Relaxed structures: R-3m Ba3As2O8(0001) on Cm AlGa3N4(010) [wurtzite (11-20)]

2 cells of Ba3As2O8(0001) on 1 of AlGa3N4(010), with [1-210] along [001]; the film is strained by +3.1% and −4.8% in the plane and +1.0% along its normal. The learned potential PET-MAD placed the film on the substrate, for up to three pairs of terminations. DFT then relaxed up to 6 Å on each side of the interface, with the rest of the substrate held and the rest of the film rigid, and the same atoms of each slab alone.

The interface (12 Al, 12 As, 18 Ba, 36 Ga, 48 N and 48 O atoms), relaxed in r2SCAN+rVV10:
174
Lattice="5.4754 0 0 0.0009 10.2742 0 0 0 53.76" pbc="T T F"
N 0.877 0.645 7.298
N 0.904 5.853 7.34
N 2.756 3.216 7.406
N 2.712 8.364 7.354
Ga 2.538 5.029 7.547
Ga 1.083 2.449 7.563
Al 1.093 7.612 7.581
Ga 2.558 10.172 7.55
Ga 5.45 0.002 8.867
N 3.646 0.691 8.907
Al 3.665 2.589 8.899
N 5.436 3.203 8.917
Ga 5.462 5.155 8.867
N 3.65 5.781 8.909
Ga 3.67 7.72 8.878
N 0.036 8.324 8.932
Ga 2.737 0.014 10.524
N 0.9 0.633 10.487
Ga 0.919 2.582 10.524
N 2.783 3.173 10.505
Ga 2.731 5.136 10.518
N 0.909 5.814 10.492
Al 0.922 7.716 10.524
N 2.714 8.336 10.5
N 3.658 0.689 12.081
Al 3.653 2.587 12.081
N 5.441 3.205 12.081
Ga 0.01 5.158 12.081
N 3.652 5.774 12.081
Ga 3.652 7.718 12.081
N 0.042 8.312 12.081
Ga 0.001 10.273 12.081
Ga 2.747 0.021 13.661
N 0.914 0.637 13.661
Ga 0.914 2.581 13.661
N 2.779 3.175 13.661
Ga 2.738 5.136 13.661
N 0.921 5.827 13.661
Al 0.916 7.724 13.661
N 2.704 8.342 13.661
N 3.658 0.689 15.242
Al 3.653 2.587 15.242
N 5.441 3.205 15.242
Ga 0.01 5.158 15.242
N 3.652 5.774 15.242
Ga 3.652 7.718 15.242
N 0.042 8.312 15.242
Ga 0.001 10.273 15.242
Ga 2.747 0.021 16.823
N 0.914 0.637 16.823
Ga 0.914 2.581 16.823
N 2.779 3.175 16.823
Ga 2.738 5.136 16.823
N 0.921 5.827 16.823
Al 0.916 7.724 16.823
N 2.704 8.342 16.823
N 3.658 0.689 18.404
Al 3.653 2.587 18.404
N 5.441 3.205 18.404
Ga 0.01 5.158 18.404
N 3.652 5.774 18.404
Ga 3.652 7.718 18.404
N 0.042 8.312 18.404
Ga 0.001 10.273 18.404
N 0.942 5.834 19.947
Ga 2.744 0.02 19.982
N 0.912 0.64 19.977
Ga 0.911 2.581 19.988
N 2.775 3.173 20
Ga 2.749 5.131 19.983
Al 0.926 7.733 19.981
N 2.719 8.341 20.007
Ga 0.012 5.15 21.462
Ga 5.449 10.272 21.522
N 3.629 0.68 21.568
Al 3.637 2.587 21.608
N 5.439 3.204 21.562
N 3.66 5.766 21.562
Ga 3.665 7.714 21.606
N 0.054 8.319 21.553
N 0.968 5.861 23.039
N 0.871 0.645 23.139
Ga 2.686 0.011 23.153
Ga 0.898 2.573 23.201
N 2.75 3.166 23.217
Ga 2.733 5.12 23.174
Al 0.941 7.753 23.169
N 2.731 8.331 23.239
Ga 5.308 4.99 24.21
Ga 5.162 10.164 24.422
N 3.542 0.687 24.715
N 5.387 3.235 24.692
N 3.69 5.748 24.71
N 0.039 8.386 24.655
Al 3.671 2.522 24.819
Ga 3.804 7.604 24.773
O 3.159 2.709 26.623
O 3.48 7.763 26.92
Ba 1.999 10.14 26.858
Ba 4.75 5.034 27.15
O 4.783 10.063 27.528
O 0.604 2.468 27.6
O 1.969 4.922 27.623
O 0.675 7.622 27.606
As 2.05 3.259 27.839
As 4.724 8.425 27.926
O 2.626 2.938 29.399
O 1.927 10.115 29.51
Ba 4.793 1.412 29.592
O 4.923 5.09 29.616
Ba 2.054 6.695 29.589
O 4.349 8.233 29.576
As 2.029 10.055 31.184
As 4.82 4.936 31.272
O 4.846 3.301 31.745
O 2.002 8.444 31.736
O 3.411 0.545 31.78
O 0.686 0.598 31.816
O 3.414 5.677 31.832
O 0.699 5.735 31.888
Ba 2.058 3.171 32.325
Ba 4.796 8.308 32.325
Ba 4.795 1.43 33.993
Ba 2.058 6.568 33.993
O 0.7 4.083 34.548
O 3.416 4.085 34.548
O 0.679 9.222 34.548
O 3.438 9.22 34.548
O 2.059 1.317 34.61
O 4.797 6.454 34.61
As 4.796 4.847 35.166
As 2.059 9.984 35.166
O 4.795 1.532 36.593
O 2.058 6.669 36.593
Ba 2.056 3.156 36.726
Ba 4.794 8.293 36.726
O 4.795 4.78 36.861
O 2.058 9.917 36.861
As 4.794 1.465 38.288
As 2.057 6.602 38.288
O 2.059 4.995 38.842
O 4.798 10.132 38.842
O 0.698 2.232 38.904
O 3.411 2.224 38.904
O 0.674 7.361 38.904
O 3.436 7.369 38.904
Ba 4.796 4.883 39.462
Ba 2.059 10.02 39.462
Ba 2.057 3.143 41.13
Ba 4.795 8.28 41.13
O 0.7 0.658 41.686
O 3.415 0.66 41.686
O 4.797 3.029 41.748
O 0.678 5.797 41.686
O 3.438 5.795 41.686
O 2.06 8.166 41.748
As 4.796 1.421 42.281
As 2.058 6.558 42.281
O 2.054 3.289 43.704
O 4.792 8.426 43.704
Ba 4.794 4.816 43.898
Ba 2.056 9.954 43.898
O 4.795 1.363 43.972
O 2.058 6.5 43.972
As 2.054 3.157 45.397
As 4.792 8.294 45.397
O 2.059 1.53 45.898
O 4.798 6.667 45.898
O 0.685 3.896 46.047
O 3.414 3.916 46.044
O 3.423 9.033 46.047
O 0.677 9.053 46.044
Ba 4.795 1.393 46.447
Ba 2.058 6.53 46.447

The strained slab of R-3m Ba3As2O8(0001) alone (12 As, 18 Ba and 48 O atoms), relaxed in r2SCAN+rVV10:
78
Lattice="5.4754 0 0 0.0009 10.2742 0 0 0 33.6" pbc="T T F"
Ba 4.81 4.961 7.096
Ba 2.071 10.098 7.095
O 3.355 2.352 7.449
O 0.618 7.489 7.449
O 0.636 2.513 7.483
O 3.373 7.649 7.482
O 2.117 4.808 7.625
O 4.853 9.944 7.624
As 2.049 3.182 8.117
As 4.785 8.319 8.117
Ba 4.78 1.532 9.635
O 4.81 4.957 9.567
Ba 2.042 6.67 9.635
O 2.07 10.093 9.567
O 2.071 3.039 9.806
O 4.807 8.178 9.806
As 4.794 4.914 11.257
As 2.056 10.051 11.257
O 0.682 0.567 11.833
O 3.421 0.571 11.846
O 4.795 3.3 11.788
O 0.683 5.709 11.847
O 3.42 5.703 11.832
O 2.057 8.437 11.789
Ba 2.056 3.159 12.397
Ba 4.794 8.296 12.397
Ba 4.792 1.419 14.066
Ba 2.055 6.556 14.066
O 0.698 4.071 14.621
O 3.413 4.073 14.621
O 0.676 9.21 14.621
O 3.436 9.208 14.621
O 2.057 1.305 14.683
O 4.795 6.442 14.683
As 4.794 4.836 15.239
As 2.056 9.973 15.239
O 4.793 1.52 16.666
O 2.055 6.657 16.666
Ba 2.053 3.145 16.799
Ba 4.792 8.282 16.799
O 4.793 4.769 16.933
O 2.055 9.906 16.933
As 4.792 1.454 18.36
As 2.055 6.591 18.36
O 2.057 4.984 18.915
O 4.795 10.121 18.915
O 0.695 2.22 18.977
O 3.409 2.213 18.977
O 0.672 7.35 18.977
O 3.433 7.357 18.977
Ba 4.794 4.872 19.534
Ba 2.056 10.009 19.534
Ba 2.055 3.131 21.203
Ba 4.793 8.268 21.203
O 0.697 0.646 21.758
O 3.413 0.649 21.758
O 4.794 3.018 21.82
O 0.676 5.786 21.758
O 3.436 5.783 21.758
O 2.057 8.155 21.82
As 4.793 1.409 22.354
As 2.056 6.546 22.354
O 2.051 3.277 23.777
O 4.79 8.414 23.777
O 4.793 1.351 24.044
Ba 4.791 4.805 23.97
O 2.055 6.488 24.044
Ba 2.054 9.942 23.97
As 2.051 3.145 25.47
As 4.789 8.283 25.47
O 2.057 1.519 25.971
O 4.795 6.656 25.971
O 0.683 3.885 26.12
O 3.412 3.904 26.117
O 0.674 9.041 26.117
O 3.421 9.022 26.12
Ba 4.793 1.382 26.52
Ba 2.056 6.519 26.52
